Relaxed point defects in Zn3In2O6 (P1)

Each is one defect in a periodic cell, named by the atoms that it adds and removes. Nearby atoms may have rearranged, and its site needn't be the most stable one. Unless it was free, the lattice is the bulk crystal's, which may come from another functional.

One interstitial In atom (In17O48Zn24, charge +2, atomic moments summing to 0.7 μB), loosely relaxed in r2SCAN:
89
Lattice="5.8073 -6.7303 0.0029 5.8229 6.7256 0.0017 1.0061 1.7083 14.1542" pbc="T T T"
Zn 5.763 -3.31 0.041
In 2.943 1.7 0.094
In 8.773 1.745 0.084
O 7.726 -3.243 0.427
O 1.89 -0.071 0.466
O 5.003 1.688 0.471
O 4.828 5.082 0.526
O 7.728 0.018 0.596
O 4.94 -5.037 0.72
O 4.853 -1.632 0.681
O 7.788 3.469 0.672
Zn 7.694 -3.249 2.369
Zn 1.877 -0.134 2.395
Zn 4.993 1.664 2.434
O 2.941 1.705 2.528
Zn 7.714 0.182 2.564
In 4.836 5.092 2.63
Zn 7.879 3.418 2.726
Zn 4.93 -5.018 2.846
In 4.871 -1.674 2.861
O 8.584 -1.58 2.872
O 5.889 3.326 2.865
O 5.958 -3.402 3.079
O 2.838 -1.582 3.135
O 8.78 1.702 3.125
O 5.941 6.744 3.223
O 5.876 0.146 3.251
In 2.663 1.571 4.598
Zn 8.448 -1.544 4.813
Zn 5.948 3.323 4.864
O 4.872 -1.738 5.119
O 4.669 4.881 5.074
O 10.829 1.745 5.181
O 7.747 3.489 5.222
O 7.885 -3.319 5.345
O 4.654 1.901 5.256
In 8.802 1.776 5.443
In 5.713 0.106 5.526
In 5.789 6.597 5.527
Zn 5.919 -3.318 5.63
Zn 2.98 -1.688 5.624
O 7.774 -0.003 5.615
O 2.018 0.007 5.675
In 3.846 3.45 6.659
O 5.79 -3.315 7.622
O 2.92 -1.663 7.647
O 5.781 0.01 7.639
O 8.725 1.759 7.604
O 5.799 6.794 7.637
O 5.718 3.422 7.708
O 8.816 -1.749 7.849
O 3 1.881 7.848
Zn 7.816 -0.02 8.032
Zn 2.038 0.117 8.018
Zn 7.71 3.431 8.114
Zn 4.804 -1.686 8.188
Zn 10.638 1.762 8.175
Zn 7.543 -3.312 8.398
Zn 4.961 1.602 8.383
Zn 4.973 5.229 8.408
O 4.892 -1.641 10.13
O 7.769 0.022 10.051
O 1.96 0.084 10.055
O 10.706 1.749 10.117
O 7.771 3.42 10.096
O 7.763 -3.3 10.276
O 4.906 1.736 10.26
O 4.91 5.098 10.28
In 8.742 1.717 11.04
In 8.747 5.125 11.055
In 5.821 -3.308 11.194
In 8.734 -1.597 11.183
In 5.866 0.026 11.167
In 2.931 1.705 11.157
In 5.899 3.417 11.228
In 5.877 6.805 11.174
O 6.789 -4.997 12.224
O 3.907 0.019 12.203
O 9.706 0.105 12.174
O 6.873 1.7 12.196
O 3.914 3.41 12.209
O 9.7 3.419 12.19
O 6.885 5.122 12.226
O 6.781 -1.62 12.268
Zn 3.977 0.021 14.118
Zn 9.718 0.118 14.086
Zn 6.85 1.642 14.1
Zn 12.598 1.733 14.133
Zn 6.908 5.158 14.15

O in place of one Zn atom (In16O49Zn23, charge +2), loosely relaxed in r2SCAN:
88
Lattice="5.8073 -6.7303 0.0029 5.8229 6.7256 0.0017 1.0061 1.7083 14.1542" pbc="T T T"
Zn 5.702 -3.264 0.127
O 7.849 -2.97 0.133
Zn 2.857 -1.62 0.077
In 8.736 1.668 0.088
In 2.967 1.732 0.234
Zn 5.887 3.397 0.214
O 4.91 -5.069 0.56
O 4.786 -1.558 0.552
O 1.861 0.014 0.584
O 4.995 1.659 0.558
O 7.833 3.43 0.601
O 5.021 5.095 0.648
O 7.565 0.137 0.708
O 5.965 -3.376 2.33
O 2.913 1.839 2.461
Zn 7.771 0.052 2.62
O 5.876 3.332 2.614
Zn 4.901 -4.983 2.71
In 4.864 -1.667 2.731
Zn 1.961 0.082 2.703
Zn 4.885 1.709 2.726
Zn 7.775 3.406 2.788
In 4.819 5.077 2.76
O 2.842 -1.615 2.855
Zn 7.751 -3.288 3.034
O 8.776 1.697 3.074
O 5.876 6.832 3.134
O 8.616 -1.57 3.181
O 5.895 0.086 3.2
O 4.829 -1.78 4.996
O 2.114 0.064 5.039
O 4.872 1.863 5.023
O 7.669 3.517 5.041
O 7.656 -3.289 5.081
O 10.811 1.871 5.079
O 4.86 4.986 5.059
In 5.792 0.026 5.412
In 8.776 1.821 5.362
In 5.887 6.754 5.383
Zn 2.918 -1.661 5.494
Zn 8.753 -1.678 5.488
O 7.831 0.018 5.622
In 2.941 1.817 5.653
Zn 5.852 3.436 5.686
Zn 5.822 -3.254 5.775
O 2.932 -1.626 7.523
O 5.857 6.756 7.542
O 8.784 -1.727 7.588
O 5.747 0.042 7.572
O 8.799 1.798 7.576
O 5.829 -3.313 7.721
O 2.93 1.721 7.716
O 5.844 3.403 7.657
Zn 7.813 0.015 7.963
Zn 7.801 3.449 8.127
Zn 7.762 -3.282 8.211
Zn 4.809 -1.632 8.194
Zn 1.964 -0.022 8.176
Zn 4.915 1.739 8.248
Zn 10.696 1.702 8.183
Zn 4.862 5.078 8.186
O 7.797 -0.014 10.047
O 1.966 0.009 10.117
O 7.75 3.463 10.095
O 7.743 -3.389 10.159
O 4.858 -1.669 10.151
O 10.642 1.6 10.167
O 4.867 1.73 10.181
O 4.832 5.117 10.184
In 8.665 1.737 10.992
In 8.663 -1.722 11.114
In 5.808 -3.365 11.171
In 5.835 0.009 11.181
In 2.934 1.677 11.197
In 5.84 3.421 11.204
In 8.737 5.086 11.206
In 5.904 6.724 11.196
O 6.775 -5.036 12.201
O 3.897 0.023 12.244
O 6.846 1.694 12.152
O 9.679 3.327 12.167
O 6.78 -1.666 12.278
O 3.883 3.404 12.27
O 6.803 5.08 12.307
O 9.613 -0.094 12.382
O 9.558 -0.157 13.838
Zn 6.819 1.697 14.093
Zn 6.824 8.419 14.153

O in place of one Zn atom (In16O49Zn23, charge -2), loosely relaxed in r2SCAN:
88
Lattice="5.8073 -6.7303 0.0029 5.8229 6.7256 0.0017 1.0061 1.7083 14.1542" pbc="T T T"
Zn 8.743 -1.714 0.021
In 8.745 1.641 0.052
Zn 5.871 3.422 0.188
Zn 5.828 -3.374 0.294
In 2.902 1.638 0.252
O 1.83 -0.172 0.508
O 4.998 1.625 0.465
O 4.89 -5.18 0.594
O 4.81 -1.612 0.621
O 7.861 3.405 0.591
O 7.736 -0.086 0.664
O 4.784 5.101 0.666
O 5.956 -3.488 2.493
Zn 1.894 -0.211 2.513
O 3.058 1.355 2.468
Zn 5.004 1.626 2.52
O 5.939 3.281 2.527
Zn 4.922 -5.046 2.721
Zn 7.736 0.06 2.65
In 4.935 -1.793 2.816
Zn 7.819 3.33 2.771
O 8.769 -2.849 2.902
In 4.823 4.96 2.852
O 2.888 -1.73 3.094
O 8.781 1.639 3.09
O 5.881 6.732 3.14
O 5.881 0.036 3.173
O 8.512 -1.477 3.525
In 2.73 2.174 4.376
O 4.744 1.933 5.002
O 4.827 -1.733 5.079
O 10.775 1.863 5.148
O 7.61 3.525 5.139
O 4.853 5.034 5.095
O 2.137 0.271 5.173
Zn 2.853 -1.561 5.367
In 5.675 0.139 5.423
In 8.738 1.844 5.409
In 5.94 6.783 5.422
O 7.73 0.082 5.515
O 7.722 -3.281 5.716
Zn 8.725 -1.607 5.673
Zn 5.761 3.421 5.713
Zn 5.818 -3.236 5.794
O 2.881 -1.595 7.467
O 5.739 0.086 7.575
O 8.741 1.81 7.599
O 5.824 6.777 7.563
O 8.791 -1.55 7.682
O 5.818 3.452 7.676
O 5.763 -3.257 7.763
Zn 7.805 -3.275 8.067
Zn 4.75 -1.591 8.145
Zn 1.994 0.088 8.069
Zn 7.735 0.073 8.105
Zn 10.679 1.743 8.138
O 2.925 1.756 8.099
Zn 7.77 3.504 8.124
Zn 4.832 1.783 8.185
Zn 4.847 5.116 8.266
O 4.808 -1.616 10.101
O 1.897 -0.026 10.085
O 7.761 0.014 10.108
O 10.689 1.727 10.084
O 7.772 3.444 10.102
O 7.787 -3.197 10.16
O 4.972 1.736 10.151
O 4.856 5.079 10.228
In 2.928 1.734 10.936
In 8.735 1.708 11.039
In 5.845 -3.289 11.083
In 5.842 0.03 11.17
In 5.866 3.414 11.241
In 8.715 5.112 11.169
In 5.845 6.77 11.173
In 8.706 -1.638 11.436
O 6.801 -4.993 12.134
O 3.875 0.063 12.152
O 9.74 0.153 12.206
O 6.882 1.711 12.201
O 3.93 3.279 12.241
O 9.701 3.384 12.155
O 6.658 -1.637 12.301
O 6.828 5.113 12.325
O 8.744 -1.621 14.132
Zn 3.967 0.011 14.087
Zn 6.846 1.625 14.12
Zn 6.791 8.353 14.063

O in place of one Zn atom (In16O49Zn23, charge -4), loosely relaxed in r2SCAN:
88
Lattice="5.8073 -6.7303 0.0029 5.8229 6.7256 0.0017 1.0061 1.7083 14.1542" pbc="T T T"
In 8.595 1.506 0.021
In 3.072 2.026 0.041
Zn 5.736 3.465 0.124
Zn 2.74 -1.63 0.209
O 5.103 1.464 0.43
O 2.134 0.213 0.533
O 4.75 -5.08 0.569
O 4.779 -1.714 0.562
O 7.76 3.296 0.583
O 7.187 -3.751 0.683
O 7.634 -0.12 0.71
O 5.785 5.293 0.789
O 3.911 3.497 1.323
Zn 7.845 -3.237 2.429
Zn 4.813 1.847 2.428
Zn 4.915 -4.952 2.562
O 2.781 -1.613 2.595
Zn 1.887 0.125 2.574
Zn 7.711 0.055 2.649
In 4.782 4.994 2.605
In 4.819 -1.657 2.73
Zn 7.74 3.385 2.7
O 8.79 1.701 3.113
O 5.874 -3.38 3.197
O 11.615 0.139 3.177
O 5.784 0.161 3.185
O 2.911 1.724 3.171
O 5.903 3.259 3.225
O 8.551 -1.576 3.259
O 4.709 -1.687 5.033
O 4.812 5.004 5.047
O 2.057 -0.062 5.184
O 7.796 3.593 5.155
In 2.882 1.798 5.31
In 8.743 1.83 5.334
Zn 5.818 -3.252 5.362
Zn 8.736 -1.641 5.395
In 5.777 0.025 5.396
Zn 5.892 3.441 5.364
In 5.86 6.705 5.373
O 7.799 0.046 5.52
O 7.687 -3.211 5.638
O 4.889 1.829 5.634
O 10.754 1.789 5.58
Zn 2.934 -1.635 5.787
O 5.766 -3.211 7.631
O 8.813 -1.588 7.599
O 5.78 0.021 7.576
O 2.865 1.707 7.579
O 8.701 1.817 7.571
O 5.868 3.474 7.571
O 5.859 6.753 7.555
O 2.898 -1.587 7.733
Zn 7.742 -3.247 7.915
Zn 7.785 0.054 7.946
Zn 4.842 1.802 7.964
Zn 10.692 1.789 7.951
Zn 7.73 3.449 8.135
Zn 4.878 5.083 8.107
Zn 4.834 -1.607 8.17
Zn 1.922 0.098 8.184
O 7.793 -3.289 9.999
O 7.687 0.061 9.954
O 10.705 1.75 9.984
O 4.831 1.759 10.029
O 4.77 -1.594 10.123
O 7.779 3.451 10.114
O 4.927 5.098 10.069
O 1.906 0.073 10.152
In 5.837 -3.301 10.972
In 8.724 -1.579 11.002
In 8.739 1.689 10.988
In 5.777 0.077 11.07
In 2.92 1.772 11.101
In 5.846 3.425 11.102
In 8.701 5.138 11.217
In 5.789 6.806 11.195
O 9.647 0.065 12.044
O 6.746 -1.623 12.076
O 6.808 1.694 12.095
O 9.707 3.375 12.114
O 3.904 3.484 12.119
O 6.79 -4.899 12.156
O 3.855 0.097 12.249
O 6.766 5.107 12.259
Zn 6.588 -1.637 14.009
Zn 6.882 1.491 14.05
Zn 1.226 1.948 14.112

O in place of one Zn atom (In16O49Zn23, charge +1, atomic moments summing to 0.9 μB), loosely relaxed in r2SCAN:
88
Lattice="5.8073 -6.7303 0.0029 5.8229 6.7256 0.0017 1.0061 1.7083 14.1542" pbc="T T T"
Zn 5.813 6.711 0.002
Zn 5.699 -3.256 0.114
O 7.837 -2.992 0.119
Zn 2.856 -1.618 0.076
In 8.733 1.672 0.088
In 2.968 1.732 0.243
Zn 5.889 3.402 0.179
O 4.913 -5.061 0.546
O 4.787 -1.552 0.546
O 4.991 1.678 0.543
O 1.864 0.014 0.577
O 7.829 3.439 0.604
O 5.025 5.088 0.633
O 7.568 0.157 0.714
O 5.954 -3.377 2.36
O 2.916 1.835 2.482
Zn 7.772 0.075 2.629
Zn 4.9 -4.986 2.693
In 4.868 -1.668 2.725
Zn 1.947 0.084 2.7
Zn 4.907 1.712 2.705
O 5.877 3.336 2.71
In 4.808 5.065 2.741
Zn 7.781 3.419 2.783
O 2.851 -1.597 2.905
Zn 7.749 -3.287 3.026
O 8.79 1.718 3.091
O 5.865 6.828 3.143
O 8.608 -1.571 3.16
O 5.884 0.084 3.205
O 4.838 -1.782 5.016
O 7.657 -3.286 5.085
O 2.102 0.066 5.072
O 4.861 1.851 5.057
O 10.814 1.863 5.126
O 7.682 3.521 5.091
O 4.844 4.992 5.069
In 5.796 0.025 5.411
In 8.775 1.82 5.353
In 5.876 6.746 5.389
Zn 2.927 -1.655 5.488
Zn 8.743 -1.67 5.482
O 7.83 0.022 5.598
Zn 5.847 3.434 5.64
In 2.929 1.823 5.655
Zn 5.828 -3.257 5.778
O 2.939 -1.625 7.533
O 8.779 -1.724 7.585
O 5.767 0.038 7.574
O 8.793 1.786 7.579
O 5.843 3.404 7.636
O 5.857 6.748 7.556
O 5.834 -3.321 7.73
O 2.931 1.724 7.727
Zn 7.824 0.012 7.979
Zn 7.798 3.446 8.115
Zn 7.768 -3.284 8.214
Zn 4.816 -1.63 8.186
Zn 1.971 -0.022 8.178
Zn 4.924 1.74 8.226
Zn 10.695 1.695 8.179
Zn 4.859 5.068 8.177
O 4.856 -1.673 10.139
O 1.968 0.018 10.119
O 7.791 -0.014 10.057
O 7.746 3.457 10.087
O 7.748 -3.394 10.157
O 10.641 1.603 10.164
O 4.868 1.727 10.163
O 4.829 5.114 10.174
In 8.665 1.734 10.999
In 8.662 -1.726 11.124
In 5.815 -3.362 11.167
In 5.826 0.009 11.173
In 2.939 1.684 11.2
In 5.831 3.413 11.2
In 8.743 5.087 11.188
In 5.898 6.722 11.192
O 6.84 1.692 12.15
O 6.772 -5.037 12.2
O 3.893 0.024 12.237
O 9.682 3.33 12.158
O 6.769 -1.665 12.258
O 3.885 3.397 12.27
O 6.814 5.07 12.273
O 9.619 -0.107 12.376
O 9.56 -0.19 13.832
Zn 6.835 1.706 14.1

O in place of one Zn atom (In16O49Zn23, charge -1, atomic moments summing to 0.9 μB), loosely relaxed in r2SCAN:
88
Lattice="5.8073 -6.7303 0.0029 5.8229 6.7256 0.0017 1.0061 1.7083 14.1542" pbc="T T T"
O 7.737 -3.31 0.006
Zn 8.719 -1.686 0.003
In 8.736 1.658 0.049
Zn 5.865 3.425 0.166
Zn 5.82 -3.358 0.265
In 2.897 1.661 0.279
O 1.83 -0.156 0.51
O 4.995 1.634 0.466
O 4.879 -5.166 0.595
O 4.809 -1.601 0.612
O 7.84 3.413 0.599
O 7.725 -0.07 0.673
O 4.764 5.098 0.671
O 5.966 -3.486 2.473
Zn 1.898 -0.212 2.513
O 3.053 1.368 2.499
Zn 5.005 1.62 2.522
O 5.931 3.276 2.549
Zn 4.932 -5.04 2.718
Zn 7.732 0.099 2.656
In 4.944 -1.796 2.809
Zn 7.815 3.339 2.782
In 4.824 4.958 2.839
O 8.74 -2.821 2.951
O 2.898 -1.723 3.101
O 8.792 1.647 3.097
O 5.88 6.725 3.144
O 5.888 0.036 3.178
O 8.428 -1.506 3.561
In 2.734 2.126 4.43
O 4.749 1.919 5.015
O 4.85 -1.747 5.08
O 10.791 1.864 5.141
O 7.608 3.527 5.127
O 4.816 5.026 5.08
O 2.128 0.248 5.215
Zn 2.879 -1.574 5.366
In 5.688 0.128 5.426
In 8.752 1.854 5.41
In 5.924 6.769 5.419
O 7.748 0.084 5.515
O 7.749 -3.283 5.745
Zn 8.715 -1.601 5.681
Zn 5.761 3.421 5.702
Zn 5.83 -3.244 5.807
O 2.892 -1.604 7.471
O 5.744 0.086 7.578
O 8.747 1.808 7.596
O 5.825 6.762 7.562
O 8.795 -1.558 7.677
O 5.818 3.44 7.669
O 5.776 -3.268 7.773
O 2.937 1.75 7.896
Zn 7.796 -3.27 8.096
Zn 4.76 -1.599 8.145
Zn 1.991 0.069 8.059
Zn 7.736 0.08 8.103
Zn 10.68 1.733 8.141
Zn 7.774 3.498 8.122
Zn 4.842 1.78 8.191
Zn 4.862 5.102 8.262
O 4.817 -1.621 10.1
O 1.931 0.027 10.062
O 7.761 0.009 10.096
O 4.917 1.74 10.139
O 10.693 1.722 10.084
O 7.766 3.446 10.097
O 7.811 -3.252 10.154
O 4.861 5.081 10.215
In 8.735 1.71 11.029
In 5.849 -3.3 11.075
In 2.93 1.729 11.073
In 8.717 5.116 11.144
In 5.84 0.028 11.15
In 5.864 3.419 11.226
In 5.851 6.773 11.155
In 8.716 -1.64 11.405
O 9.697 3.387 12.149
O 6.793 -5.001 12.159
O 3.886 0.048 12.168
O 9.736 0.148 12.191
O 6.865 1.708 12.175
O 6.679 -1.647 12.275
O 3.942 3.298 12.262
O 6.836 5.127 12.3
Zn 3.959 0.012 14.106
Zn 6.838 1.635 14.1
Zn 6.779 8.364 14.092

O in place of one Zn atom (In16O49Zn23, charge -3, atomic moments summing to 0.9 μB), loosely relaxed in r2SCAN:
88
Lattice="5.8073 -6.7303 0.0029 5.8229 6.7256 0.0017 1.0061 1.7083 14.1542" pbc="T T T"
In 8.623 1.52 0.036
In 3.033 1.97 0.032
Zn 5.777 3.407 0.086
Zn 2.782 -1.636 0.202
O 2.052 0.166 0.548
O 5.042 1.515 0.489
O 4.786 -5.08 0.572
O 4.802 -1.708 0.579
O 7.757 3.309 0.571
O 7.21 -3.758 0.712
O 7.595 -0.052 0.746
O 5.641 5.22 0.76
O 3.797 3.707 1.15
Zn 7.807 -3.208 2.446
Zn 4.838 1.775 2.483
Zn 4.924 -4.952 2.578
O 2.789 -1.619 2.566
Zn 1.913 0.118 2.634
Zn 7.722 0.065 2.69
Zn 7.731 3.388 2.711
In 4.76 5.001 2.672
In 4.82 -1.681 2.756
O 8.802 1.717 3.098
O 2.934 1.783 3.106
O 5.898 -3.386 3.196
O 5.787 0.133 3.199
O 11.617 0.118 3.152
O 5.862 3.263 3.153
O 8.542 -1.592 3.267
O 4.701 -1.699 5.041
O 4.823 5.01 5.047
O 2.073 -0.047 5.074
O 7.773 3.604 5.08
In 2.896 1.811 5.294
In 8.745 1.851 5.339
Zn 5.821 -3.243 5.426
In 5.79 0.004 5.418
O 7.812 0.056 5.449
Zn 5.885 3.445 5.409
In 5.876 6.716 5.372
Zn 8.751 -1.627 5.453
O 10.759 1.792 5.536
O 7.699 -3.206 5.622
O 4.903 1.819 5.579
Zn 2.909 -1.632 5.763
O 5.872 6.757 7.543
O 5.768 -3.219 7.635
O 8.815 -1.58 7.6
O 5.793 0.02 7.58
O 2.875 1.706 7.556
O 8.705 1.814 7.559
O 5.87 3.466 7.568
O 2.895 -1.586 7.704
Zn 7.745 -3.248 7.927
Zn 7.792 0.058 7.987
Zn 4.845 1.795 7.977
Zn 10.696 1.781 7.98
Zn 7.737 3.448 8.142
Zn 4.886 5.085 8.11
Zn 4.832 -1.609 8.174
Zn 1.934 0.101 8.183
O 7.799 -3.288 10.006
O 7.688 0.066 9.977
O 10.708 1.749 9.994
O 4.836 1.751 10.029
O 4.784 -1.593 10.125
O 1.915 0.064 10.146
O 7.793 3.44 10.114
O 4.929 5.088 10.067
In 5.842 -3.304 10.979
In 8.73 -1.58 11.011
In 8.747 1.689 11.018
In 5.786 0.077 11.089
In 2.922 1.763 11.092
In 5.852 3.416 11.088
In 8.715 5.133 11.213
In 5.792 6.798 11.184
O 6.759 -1.632 12.096
O 9.658 0.057 12.054
O 6.803 1.707 12.128
O 9.716 3.376 12.127
O 3.908 3.468 12.121
O 6.793 -4.917 12.153
O 6.776 5.093 12.248
O 3.865 0.097 12.256
Zn 6.608 -1.63 14.023
Zn 6.858 1.532 14.081
Zn 1.177 1.89 14.094

O in place of one In atom (In15O49Zn24, charge +1), loosely relaxed in r2SCAN:
88
Lattice="5.8073 -6.7303 0.0029 5.8229 6.7256 0.0017 1.0061 1.7083 14.1542" pbc="T T T"
O 7.953 -3.691 0.117
Zn 5.711 -3.372 0.179
Zn 8.787 -1.607 0.19
In 8.652 1.729 0.248
O 4.867 -5.148 0.562
O 4.773 -1.606 0.569
O 1.854 -0.084 0.629
O 7.622 -0.027 0.594
O 5.101 1.754 0.625
O 4.942 5.087 0.581
O 7.736 3.533 0.658
O 5.967 -3.399 2.311
O 8.611 -1.774 2.36
Zn 2 0.095 2.527
Zn 4.816 1.699 2.516
Zn 4.927 -5.039 2.691
In 4.823 -1.706 2.745
Zn 7.735 -0.005 2.714
In 4.846 5.026 2.75
O 8.763 1.713 2.842
Zn 7.711 3.433 2.802
Zn 7.768 -3.391 3.002
O 2.806 -1.582 3.121
O 5.798 3.248 3.133
O 5.801 0.096 3.158
O 2.971 1.659 3.223
O 5.934 6.773 3.16
O 4.879 -1.814 5.002
O 7.913 -0.089 4.98
O 10.796 1.868 4.995
O 4.697 5.013 5.012
O 7.671 -3.188 5.05
O 7.725 3.458 5.115
In 8.773 1.748 5.334
In 5.876 -0.037 5.399
In 2.92 1.794 5.442
In 5.806 6.726 5.402
Zn 2.961 -1.702 5.469
Zn 5.84 3.467 5.481
O 2.008 -0.027 5.648
O 4.949 1.765 5.652
Zn 5.852 -3.301 5.777
Zn 8.71 -1.689 5.769
O 8.755 1.706 7.505
O 3.035 -1.692 7.567
O 5.901 -0.023 7.575
O 2.903 1.81 7.637
O 5.888 3.526 7.599
O 5.727 6.773 7.562
O 5.857 -3.34 7.717
O 8.729 -1.635 7.708
Zn 1.973 -0.003 7.953
Zn 4.915 1.792 7.987
Zn 7.812 3.446 8.08
Zn 4.882 -1.64 8.195
Zn 7.795 0.068 8.189
Zn 10.662 1.722 8.199
Zn 4.867 5.089 8.212
Zn 7.777 -3.305 8.267
O 1.903 0.009 9.987
O 4.838 1.813 10.089
O 7.839 3.405 10.078
O 7.819 -3.25 10.24
O 4.911 -1.621 10.161
O 7.758 0.101 10.155
O 10.664 1.742 10.163
O 4.797 5.076 10.205
In 2.874 1.659 10.995
In 5.912 3.434 11.072
In 8.748 5.114 11.09
In 5.838 -3.293 11.239
In 5.809 0.094 11.185
In 8.751 1.761 11.223
In 5.825 6.775 11.172
In 8.677 -1.516 11.252
O 6.826 -5.017 12.162
O 3.849 0.096 12.158
O 6.766 1.781 12.193
O 6.829 5.098 12.181
O 6.769 -1.582 12.344
O 9.712 0.089 12.335
O 9.697 3.458 12.273
O 3.847 3.527 12.431
O 3.815 3.635 13.883
Zn 3.88 0.128 14.129
Zn 1.069 1.7 14.113
Zn 6.73 1.748 14.154
Zn 6.85 5.131 14.153

O in place of one In atom (In15O49Zn24, charge -1), loosely relaxed in r2SCAN:
88
Lattice="5.8073 -6.7303 0.0029 5.8229 6.7256 0.0017 1.0061 1.7083 14.1542" pbc="T T T"
Zn 2.829 -1.673 0.022
Zn 5.849 -0.05 0.033
Zn 11.62 -0.012 0.01
Zn 5.785 3.441 0.021
Zn 8.801 -1.686 0.068
In 2.986 1.703 0.06
O 4.879 5.09 0.085
Zn 5.833 -3.325 0.156
In 8.694 1.7 0.294
O 4.915 -5.065 0.592
O 7.784 -3.316 0.553
O 4.756 -1.625 0.565
O 1.915 0.007 0.584
O 4.985 1.657 0.622
O 7.725 -0.11 0.716
O 7.666 3.464 0.715
O 5.9 -3.362 2.574
O 9.122 -1.877 2.574
Zn 1.843 0.045 2.618
O 5.429 3.637 2.598
Zn 4.926 -5.041 2.73
Zn 7.811 -3.373 2.728
In 4.8 -1.667 2.74
Zn 4.899 1.723 2.714
Zn 7.968 -0.073 2.781
Zn 7.538 3.551 2.816
O 8.711 1.79 2.869
O 2.951 1.641 3.044
O 2.793 -1.574 3.084
O 5.941 0.066 3.079
O 5.888 6.838 3.23
O 4.475 4.429 3.386
O 7.702 -3.166 4.978
O 4.834 -1.753 5.018
O 7.957 -0.1 4.963
O 7.585 3.474 4.975
O 5.004 1.834 5.053
O 10.748 1.878 5.099
In 5.894 -0.011 5.344
In 2.946 1.814 5.305
In 8.733 1.806 5.294
In 5.81 6.702 5.313
Zn 2.908 -1.699 5.441
O 2.039 0.014 5.582
Zn 5.882 -3.277 5.666
Zn 8.72 -1.72 5.764
Zn 5.848 3.408 5.815
O 4.817 5.006 5.872
O 2.99 -1.705 7.538
O 5.823 0.032 7.483
O 8.737 1.705 7.468
O 2.994 1.837 7.511
O 5.841 -3.305 7.635
O 5.842 6.889 7.573
O 8.619 -1.601 7.737
O 5.928 3.343 7.788
Zn 1.984 0.047 7.958
Zn 4.877 5.15 8.048
Zn 4.878 1.719 8.148
Zn 7.864 3.405 8.146
Zn 7.764 -3.318 8.192
Zn 4.86 -1.648 8.168
Zn 7.738 0.092 8.181
Zn 10.685 1.74 8.183
O 1.98 0.038 10.014
O 7.791 -3.294 10.136
O 4.889 -1.638 10.142
O 7.729 0.087 10.126
O 4.885 1.684 10.11
O 7.872 3.372 10.108
O 4.886 5.122 10.065
O 10.68 1.763 10.153
In 5.88 3.417 11.031
In 8.748 -1.606 11.114
In 2.931 1.706 11.078
In 8.751 5.1 11.122
In 5.86 -3.305 11.207
In 5.841 0.043 11.236
In 8.762 1.719 11.199
In 5.862 6.773 11.227
O 3.955 3.402 12.146
O 6.866 -4.966 12.159
O 3.871 0.04 12.22
O 9.671 0.036 12.197
O 6.807 1.752 12.23
O 6.847 5.028 12.157
O 6.82 -1.621 12.275
O 9.717 3.423 12.315

O in place of one In atom (In15O49Zn24, charge -3), loosely relaxed in r2SCAN:
88
Lattice="5.8073 -6.7303 0.0029 5.8229 6.7256 0.0017 1.0061 1.7083 14.1542" pbc="T T T"
Zn 5.896 -0.31 0.027
In 8.7 1.714 0.066
Zn 5.925 3.682 0.168
O 4.89 -5.044 0.615
O 4.807 -1.864 0.623
O 1.709 -0.233 0.626
O 7.863 3.481 0.628
O 4.741 5.249 0.599
O 7.599 -3.093 0.659
O 7.756 -0.025 0.659
O 4.646 1.001 0.747
O 5.792 3.291 2.447
Zn 7.736 -3.379 2.535
Zn 1.96 0.131 2.462
Zn 4.88 -5.029 2.634
Zn 4.799 1.644 2.634
Zn 7.763 0.002 2.695
In 4.809 5.062 2.747
In 4.804 -1.762 2.763
Zn 7.717 3.443 2.75
O 2.789 -1.56 3.067
O 8.758 1.707 3.064
O 5.873 -3.477 3.213
O 8.597 -1.695 3.175
O 5.855 0.006 3.165
O 2.868 1.728 3.176
O 5.867 6.823 3.214
O 7.595 3.52 4.993
O 4.866 4.925 5.018
O 4.75 -1.737 5.102
O 4.992 1.851 5.066
O 7.823 0.006 5.337
In 2.961 1.811 5.349
In 5.794 -0.003 5.417
In 8.67 1.841 5.361
In 5.837 6.7 5.423
Zn 5.825 -3.307 5.478
Zn 2.868 -1.705 5.525
Zn 8.78 -1.649 5.475
O 10.683 1.76 5.504
O 7.713 -3.219 5.62
O 2.035 0.013 5.568
Zn 5.84 3.429 5.769
O 5.766 -3.271 7.611
O 2.889 -1.699 7.601
O 8.833 -1.567 7.581
O 5.792 0.046 7.565
O 3.027 1.753 7.56
O 8.631 1.81 7.567
O 5.812 6.743 7.592
O 5.833 3.428 7.695
Zn 7.755 -3.252 7.937
Zn 1.995 0.07 8.003
Zn 10.637 1.762 7.996
Zn 4.798 -1.652 8.112
Zn 7.791 0.037 8.058
Zn 4.879 1.746 8.24
Zn 7.733 3.455 8.296
Zn 4.867 5.098 8.251
O 7.739 -3.282 9.946
O 7.774 0.032 10.038
O 1.996 0.128 10.007
O 10.627 1.749 9.998
O 4.818 -1.598 10.072
O 4.952 1.757 10.163
O 4.947 5.108 10.182
O 7.701 3.451 10.252
In 5.839 -3.296 10.971
In 8.751 -1.654 11.098
In 5.839 0.055 11.124
In 8.726 1.722 11.086
In 2.95 1.797 11.083
In 8.73 5.175 11.135
In 5.855 6.832 11.071
In 5.812 3.47 11.604
O 6.755 -4.929 12.099
O 6.775 -1.656 12.137
O 3.767 3.429 12.126
O 3.916 0.082 12.187
O 9.709 0.094 12.154
O 6.882 1.606 12.248
O 9.742 3.415 12.151
O 6.908 5.348 12.253
O 6.032 3.734 13.893
Zn 6.831 -4.967 14.04
Zn 6.904 -1.729 14.084
Zn 9.724 -0.046 14.098
Zn 3.942 0.179 14.153
